Relaxed structures from a DFT study of a Ga vacancy near the interface of Al2O3 on GaN(0001)

They can include metastable forms and reference structures, such as a clean host or a free molecule. Learned potentials proposed many of the starting structures, and made any amorphous part.

A periodic cell (Al104Ga149H8N150O158, charge +2, net moment 1 μB), relaxed in HSE06:
569
Lattice="11.037 11.47 0 -11.92 11.47 0 -0.3313 -0.3754 23.6772" pbc="T T T"
N -3.617 5.497 0.046
N 0.794 10.081 0.041
N -4.052 16.968 0.044
N 0.362 21.571 0.045
N 2.536 4.006 0.076
N -0.521 4.78 0.134
N -3.17 13.925 0.112
N 8.3 13.926 0.13
N 2.086 15.475 0.078
N -0.958 16.262 0.123
N 0.341 1.694 0.206
N 4.755 6.26 0.19
N 6.968 8.55 0.165
N -4.519 8.561 0.153
N -7.571 9.373 0.188
N 3.905 9.352 0.205
N -5.375 11.647 0.245
N 6.099 11.637 0.244
N -0.103 13.161 0.19
N 4.308 17.742 0.172
N 1.687 7.054 0.257
N -1.442 7.832 0.295
N -2.323 10.898 0.258
N 9.163 10.892 0.293
N 1.247 18.541 0.256
N -1.865 19.307 0.281
Ga 2.546 10.622 0.742
Ga 4.719 12.949 0.678
Ga -6.751 12.959 0.683
Ga -9.755 13.67 0.708
Ga 1.716 13.666 0.701
Ga -4.556 15.211 0.678
Ga 6.912 15.21 0.682
Ga -1.001 3.01 0.789
Ga 1.23 5.237 0.808
Ga -1.9 6.002 0.81
Ga -4.92 6.759 0.777
Ga 3.479 7.564 0.837
Ga 0.339 8.343 0.828
Ga -5.808 9.835 0.836
Ga 5.668 9.822 0.84
Ga -8.926 10.637 0.752
Ga -0.516 11.339 0.786
Ga -1.44 14.486 0.772
Ga -7.603 15.934 0.763
Ga 3.868 15.949 0.752
Ga 0.786 16.723 0.803
Ga -2.339 17.481 0.799
Ga -5.359 18.216 0.787
Ga 3.043 19.053 0.823
Ga -0.095 19.838 0.834
Ga -0.947 22.816 0.81
Ga -2.795 9.096 0.881
Ga 8.691 9.083 0.886
Ga -3.613 12.202 0.856
Ga 7.859 12.198 0.862
N 2.114 2.209 2.68
N -0.982 2.979 2.736
N 4.305 4.497 2.725
N 1.224 5.262 2.746
N -4.946 6.801 2.738
N 6.524 6.796 2.746
N -8.935 10.634 2.715
N 2.534 10.634 2.703
N -0.526 11.386 2.729
N 10.95 11.385 2.749
N -6.728 12.921 2.675
N 4.736 12.922 2.666
N 1.67 13.689 2.669
N -1.418 14.455 2.724
N -4.522 15.206 2.681
N 6.944 15.207 2.678
N 3.865 15.974 2.714
N 0.785 16.749 2.744
N -1.873 6.016 2.755
N 3.43 7.571 2.769
N 0.345 8.319 2.753
N -2.755 9.108 2.806
N 8.713 9.099 2.81
N -5.826 9.867 2.774
N 5.633 9.862 2.778
N -3.622 12.169 2.787
N 7.836 12.168 2.788
N -2.311 17.498 2.752
N 2.997 19.048 2.76
N -0.092 19.815 2.769
Ga -8.484 12.418 3.349
Ga 2.981 12.418 3.334
Ga -0.087 13.179 3.347
Ga -6.28 14.697 3.34
Ga 5.191 14.696 3.336
Ga 0.353 1.708 3.366
Ga 2.544 3.984 3.372
Ga -0.54 4.759 3.399
Ga -3.642 5.507 3.369
Ga 4.753 6.282 3.37
Ga 1.663 7.042 3.4
Ga -1.428 7.806 3.391
Ga -4.515 8.582 3.415
Ga 6.945 8.579 3.414
Ga -7.605 9.372 3.377
Ga 3.85 9.366 3.38
Ga 0.783 10.098 3.364
Ga -2.29 10.892 3.407
Ga 9.174 10.892 3.399
Ga -5.402 11.666 3.379
Ga 6.055 11.663 3.375
Ga -3.193 13.963 3.376
Ga 8.278 13.964 3.375
Ga 2.106 15.464 3.357
Ga -0.981 16.235 3.383
Ga -4.083 16.979 3.362
Ga 4.324 17.759 3.36
Ga 1.23 18.532 3.391
Ga -1.867 19.287 3.388
Ga 0.355 21.596 3.402
N 0.343 1.706 5.324
N 2.532 3.992 5.33
N -3.643 5.522 5.324
N -6.719 6.311 5.318
N 4.736 6.312 5.326
N 1.655 7.037 5.332
N -1.437 7.807 5.328
N -7.604 9.375 5.331
N 3.814 9.385 5.348
N 0.76 10.07 5.289
N 9.17 10.894 5.346
N -5.379 11.667 5.336
N 6.05 11.664 5.33
N -8.488 12.419 5.311
N 2.957 12.426 5.299
N -0.089 13.179 5.312
N -3.18 13.949 5.34
N 8.283 13.952 5.331
N -6.282 14.711 5.303
N 5.184 14.703 5.3
N 2.094 15.483 5.32
N -0.985 16.237 5.341
N -4.086 17.004 5.316
N 1.216 18.539 5.341
N -1.876 19.298 5.34
N 0.34 21.594 5.345
N -0.546 4.759 5.353
N -4.501 8.607 5.364
N 6.932 8.611 5.361
N -2.261 10.895 5.372
Ga 4.302 4.516 5.931
Ga 6.507 6.81 5.949
Ga -8.048 7.588 5.947
Ga 2.458 10.655 5.922
Ga -0.468 11.377 5.941
Ga 4.716 12.931 5.946
Ga 3.871 15.994 5.924
Ga -0.099 -0.071 5.984
Ga 2.103 2.211 5.976
Ga -0.982 2.975 5.978
Ga 1.214 5.273 6.008
Ga -1.877 6.036 5.983
Ga -4.945 6.814 5.96
Ga 3.392 7.582 5.964
Ga 0.324 8.297 6.032
Ga -2.712 9.098 5.988
Ga 8.718 9.11 5.97
Ga -5.835 9.885 5.968
Ga 5.582 9.886 5.966
Ga -8.935 10.643 5.971
Ga -3.603 12.154 5.982
Ga 7.83 12.164 5.954
Ga -6.723 12.929 5.951
Ga 1.657 13.708 5.97
Ga -1.411 14.446 5.965
Ga -4.52 15.222 5.95
Ga 6.949 15.217 5.957
Ga 0.774 16.761 5.976
Ga -2.324 17.514 5.956
Ga -0.113 19.814 5.978
N -0.098 -0.082 7.939
N 2.1 2.2 7.939
N -0.985 2.957 7.941
N -4.103 3.739 7.913
N 4.301 4.538 7.879
N -1.911 6.009 7.937
N -4.936 6.845 7.915
N 6.501 6.837 7.895
N -8.058 7.599 7.9
N 3.367 7.616 7.927
N 0.296 8.198 7.899
N 8.703 9.115 7.922
N -5.831 9.903 7.923
N 5.483 9.91 7.924
N -8.947 10.639 7.922
N 2.21 10.778 7.906
N -0.201 11.368 7.93
N 7.815 12.151 7.907
N -6.715 12.928 7.902
N 4.675 12.932 7.907
N 1.652 13.758 7.945
N -1.396 14.434 7.938
N -4.511 15.223 7.904
N 3.87 16.015 7.875
N -2.339 17.517 7.907
N -0.128 19.816 7.932
N 1.211 5.242 7.984
N -2.675 9.116 7.951
N -3.524 12.115 7.953
N 0.755 16.779 7.951
Ga -2.766 2.463 8.538
Ga 2.56 3.986 8.541
Ga -6.713 6.332 8.484
Ga 4.724 6.341 8.49
Ga -4.471 8.65 8.522
Ga 6.9 8.647 8.498
Ga -7.609 9.386 8.536
Ga 6.032 11.685 8.523
Ga -3.181 13.938 8.524
Ga -6.299 14.726 8.496
Ga 5.164 14.719 8.514
Ga 2.122 15.528 8.53
Ga -4.106 17.029 8.543
Ga 0.334 1.683 8.606
Ga -0.589 4.757 8.571
Ga -3.654 5.526 8.562
Ga 1.6 7.089 8.581
Ga -1.371 7.786 8.586
Ga 3.665 9.42 8.554
Ga -10.702 10.112 8.597
N 0.927 10.724 8.567
Ga -2.122 10.847 8.608
Ga 9.167 10.899 8.563
Ga -5.369 11.684 8.566
Ga -8.484 12.408 8.569
Ga 2.928 12.489 8.616
Ga -0.061 13.215 8.641
Ga -1.034 16.257 8.554
Ga 1.216 18.578 8.553
Ga -1.893 19.291 8.57
N -6.708 6.331 10.416
N 4.738 6.373 10.42
N 6.937 8.704 10.43
N -6.321 14.754 10.427
N -2.767 2.475 10.482
N 2.584 4.004 10.508
N -3.685 5.53 10.536
N -4.467 8.701 10.466
N -7.624 9.39 10.482
N 3.72 9.461 10.509
N 9.197 10.914 10.513
N -5.446 11.747 10.532
N 6.03 11.733 10.458
N -8.526 12.408 10.525
N -3.204 13.953 10.46
N 5.148 14.721 10.461
N 2.133 15.505 10.493
N -1.074 16.262 10.529
N -4.141 17.042 10.507
N 1.236 18.556 10.535
N -1.884 19.263 10.529
N 0.321 1.657 10.597
N -0.624 4.754 10.561
N 1.65 7.079 10.626
N -1.409 7.765 10.581
N -10.689 10.055 10.562
N -2.188 10.905 10.576
N 2.892 12.433 10.595
N -0.117 13.166 10.646
Ga 1.197 5.227 11.014
Ga -4.971 6.889 11.031
Ga 5.584 9.958 11.012
Ga -4.559 15.227 11.01
Ga 0.752 16.756 10.959
Ga 2.102 2.224 11.149
Ga -1.024 2.939 11.133
Ga -4.118 3.72 11.078
Ga 4.352 4.595 11.066
Ga 6.478 6.909 11.069
Ga -8.005 7.604 11.074
Ga 3.447 7.633 11.096
Ga -2.682 9.119 11.12
Ga 8.737 9.147 11.079
Ga -5.852 9.936 11.071
Ga -3.649 12.174 11.14
Ga 4.712 12.966 11.14
Ga -1.494 14.471 11.119
Ga 3.912 16.049 11.074
Ga -8.949 10.628 11.192
Ga 7.82 12.158 11.156
Ga -6.816 13.037 11.181
Ga 1.643 13.781 11.216
Ga -0.13 19.756 11.229
Ga -1.963 6.01 11.278
Ga 2.497 10.693 11.345
Ga -12.004 11.304 11.276
Ga -2.422 17.536 11.256
Ga 0.28 8.192 11.391
O 0.699 10.073 11.493
Ga -0.594 11.473 11.496
H -3.545 12.078 12.675
H 7.845 12.128 12.7
O 1.05 4.969 12.847
O -4.912 7.351 12.806
O 6.582 7.463 12.825
O 5.385 10.111 12.842
O -4.657 14.862 12.824
O 0.616 16.614 12.785
O -7.609 7.452 12.876
O 3.902 7.637 12.889
O -6.151 9.935 12.89
O -7.277 13.564 12.945
O 6.822 14.803 12.905
O -7.137 16.338 12.907
O -2.844 20.493 12.912
O 1.826 2.375 12.986
O -2.344 8.926 12.975
O 4.553 13.076 12.999
O 1.33 14.084 13.046
O -1.607 14.532 13.044
O 4.219 16.102 12.962
O -1.097 2.966 13.089
O -8.913 10.825 13.081
O -2.922 17.645 13.116
O -0.69 22.24 13.077
O -2.449 6.121 13.174
O -0.221 19.411 13.15
O 0.184 7.793 13.302
O 2.593 11.013 13.281
Al -3.378 7.628 13.637
O -0.487 11.566 13.574
Al -3.765 19.195 13.648
Al -6.323 14.857 13.736
Al -0.078 15.239 13.73
Al 0.548 3.476 13.767
Al -6.195 8.314 13.8
Al 5.331 8.498 13.806
Al 5.113 14.639 13.774
Al -2.768 2.882 13.876
Al 4.077 6.177 13.876
Al 4.333 11.122 13.885
Al -3.295 14.403 13.884
Al 3.55 17.492 13.908
Al 0.386 17.941 13.914
Al 0.842 6.286 13.982
Al -7.334 10.793 13.953
Al -1.343 20.752 14.048
Al -1.001 8.917 14.317
Al 1.135 11.101 14.334
Al -10.345 11.208 14.287
Al -8.93 13.846 14.363
Al 2.126 13.992 14.605
O 2.475 6.187 14.7
O -3.297 12.774 14.672
O -0.78 16.789 14.736
O -4.514 8.539 14.839
O 6.999 8.651 14.849
O 8.152 12.802 14.789
O 1.959 17.664 14.76
O -0.295 5.228 14.899
Al -1.777 11.874 14.923
O -6.441 11.955 14.921
Al -2.618 17.244 14.908
Al -2.143 5.696 14.964
O -6.39 6.779 15.03
O -7.227 9.347 14.99
O 4.383 9.604 14.96
O -7.726 15.069 14.996
O 0.417 0.847 15.145
O 5.071 6.963 15.07
O -5.185 14.43 15.148
O 3.573 14.907 15.053
O -2.305 19.12 15.102
O -2.565 3.995 15.18
O -1.868 7.57 15.194
O 0.584 9.641 15.231
O -2.071 10.174 15.217
O 9.466 10.31 15.234
O -8.885 12.223 15.194
O -2.917 15.501 15.156
O 0.272 21.167 15.221
O 1.477 3.141 15.28
O 4.862 12.109 15.262
O 6.123 14.436 15.293
Al 9.718 12.043 15.366
O 1.616 12.456 15.431
O 0.692 14.793 15.357
Al -4.934 12.604 15.51
O -3.941 5.923 15.744
Al 6.552 12.667 15.67
O -4.419 17.392 15.661
Al -3.564 9.591 15.932
Al 8.016 9.63 15.942
Al -5.017 7.275 16.134
Al 6.53 7.344 16.122
Al -4.035 4.203 16.325
Al -4.43 15.654 16.294
Al 2.539 6.559 16.425
O -4.363 11.018 16.416
O -1.201 12.776 16.357
O 7.192 11.055 16.532
Al -7.442 12.313 16.465
Al -0.603 16.394 16.518
Al 1.945 17.918 16.524
Al 0.712 2.064 16.594
Al 4.159 9.226 16.627
Al -0.072 5.204 16.679
O 0.806 6.744 16.743
O 2.683 8.286 16.711
Al -7.45 9.124 16.685
Al 0.44 13.433 16.68
Al -7.583 15.43 16.72
O -1.106 1.599 16.779
O -8.961 8.192 16.833
Al 3.907 15.391 16.763
Al 0.945 8.873 16.879
Al 4.265 12.367 16.901
O -2.182 17.228 16.904
O 0.304 17.772 16.942
Al 0.535 20.65 16.872
O -1.703 5.823 17.019
Al -1.95 7.586 17.135
O -3.578 8.27 17.114
O -5.769 12.895 17.131
Al -2.284 19.02 17.051
O -3.926 19.736 17.082
O -6.205 7.994 17.34
O -8.092 13.838 17.288
O 3.221 5.244 17.37
O 5.365 8.091 17.356
O -0.763 8.864 17.447
O -7.505 10.747 17.431
O 5.869 12.942 17.387
O 3.383 13.808 17.415
O -5.98 15.939 17.356
O 5.473 15.952 17.413
O 2.809 16.656 17.404
O -1.127 20.337 17.413
O 0.193 3.686 17.492
O -0.508 14.897 17.491
O 4.042 10.748 17.567
Al -2.131 13.816 17.739
O -3.324 15.149 17.697
O -2.959 3.813 17.791
Al -1.918 2.452 18.037
Al -4.751 11.8 17.958
Al 6.829 11.73 18.133
O -10.406 12.892 18.107
O 1.109 12.871 18.254
O 1.535 9.755 18.443
O -3.22 12.49 18.361
O -9.924 9.885 18.46
Al -2.41 5.324 18.738
Al -2.813 16.701 18.651
O 8.153 12.602 18.751
O -2.203 18.606 18.942
O -1.814 7.203 19.045
Al -8.568 13.802 18.986
Al -6.426 7.671 19.074
Al 5.088 7.664 19.057
Al -1.194 9.299 19.139
Al -1.598 20.803 19.082
O -5.54 10.829 19.207
Al 1.12 11.366 19.216
Al -10.354 11.484 19.195
Al 2.861 13.785 19.157
Al -6.003 16.082 19.181
Al 5.448 16.108 19.245
O 8.718 10.088 19.328
Al -7.369 10.667 19.342
O 5.977 10.735 19.3
O -0.612 10.994 19.295
O -1.041 22.512 19.295
Al 0.369 3.498 19.36
O 2.194 3.686 19.374
Al 2.948 5.333 19.375
O 4.668 5.991 19.372
O 1.654 6.628 19.419
O -7.74 8.831 19.388
O -2.787 10.095 19.389
O -1.357 13.592 19.387
Al -0.146 14.878 19.408
O 1.673 15.165 19.35
O -1.183 16.372 19.44
Al 2.473 16.795 19.384
O 4.196 17.474 19.435
O -0.871 2.238 19.474
O -0.753 4.963 19.454
O 3.754 8.777 19.459
Al 4.159 10.593 19.464
O 1.248 18.125 19.453
Al -2.06 11.942 19.609
O 3.011 12.006 19.629
O -8.511 12.079 19.583
Al 1.489 19.93 19.636
O -3.938 5.189 19.728
Al 1.944 8.421 19.673
Al 9.5 12.01 19.723
O -7.074 14.726 19.676
O 4.381 14.738 19.73
O -4.345 16.6 19.662
Al -0.633 18.104 19.769
Al -0.215 6.659 19.861
O -5.004 8.113 19.933
Al 7.183 9.603 19.88
Al -4.375 9.698 19.866
O 6.507 8.044 19.956
O -0.334 19.957 20.045
O 0.109 8.476 20.105
O 1.163 11.128 21.124
O -10.329 11.208 21.133
O 0.559 3.644 21.302
O 3.067 5.154 21.302
O -7.491 10.626 21.309
O -2.635 12.101 21.338
O -5.17 13.563 21.336
O 0.074 15.033 21.318
O 2.596 16.593 21.311
O 4.004 10.58 21.371
O 8.91 12.103 21.426
O 6.306 13.56 21.361
O 2.041 8.609 21.487
O -9.443 8.673 21.454
O 2.908 13.731 21.475
O -8.496 13.758 21.547
O -6.095 16.248 21.524
O 5.366 16.253 21.541
O -1.127 17.774 21.527
O -2.506 3.851 21.594
O -0.717 6.308 21.578
O 7.299 9.71 21.64
O -4.255 9.765 21.634
Al -6.66 14.412 21.562
Al 4.821 14.42 21.589
O -2.942 15.316 21.586
Al -4.297 16.586 21.636
Al -3.872 5.132 21.678
O -3.476 6.926 21.729
O -6.665 7.647 21.736
O -1.456 9.258 21.744
Al -8.743 11.932 21.686
Al 2.726 11.888 21.685
O -3.877 18.37 21.719
O -1.858 20.737 21.747
O 4.845 7.62 21.763
Al 0.475 9.559 21.784
Al 0.046 21.084 21.776
Al 2.257 3.652 21.861
Al -0.859 4.505 21.933
Al 6.647 8.039 21.914
Al -4.861 8.077 21.894
Al -3.565 13.603 21.905
Al 7.914 13.606 21.929
Al 1.774 15.106 21.873
Al -1.306 15.985 21.916
Al 4.498 5.882 22.014
Al -7.82 9.016 22.012
Al 3.666 8.959 22.036
Al 4.027 17.369 21.988
Al -2.722 10.485 22.112
Al -2.267 18.988 22.129
Al -1.87 7.526 22.152
Al 8.794 10.471 22.156
H -0.455 12.778 22.849
H -0.013 1.301 22.865
H 1.366 6.703 22.917
H -5.669 11.239 22.904
H 5.802 11.226 22.902
H 0.911 18.193 22.915
N 2.652 11.981 23.646
N 4.807 14.334 23.643
N -8.818 11.988 23.657
N -6.649 14.338 23.655
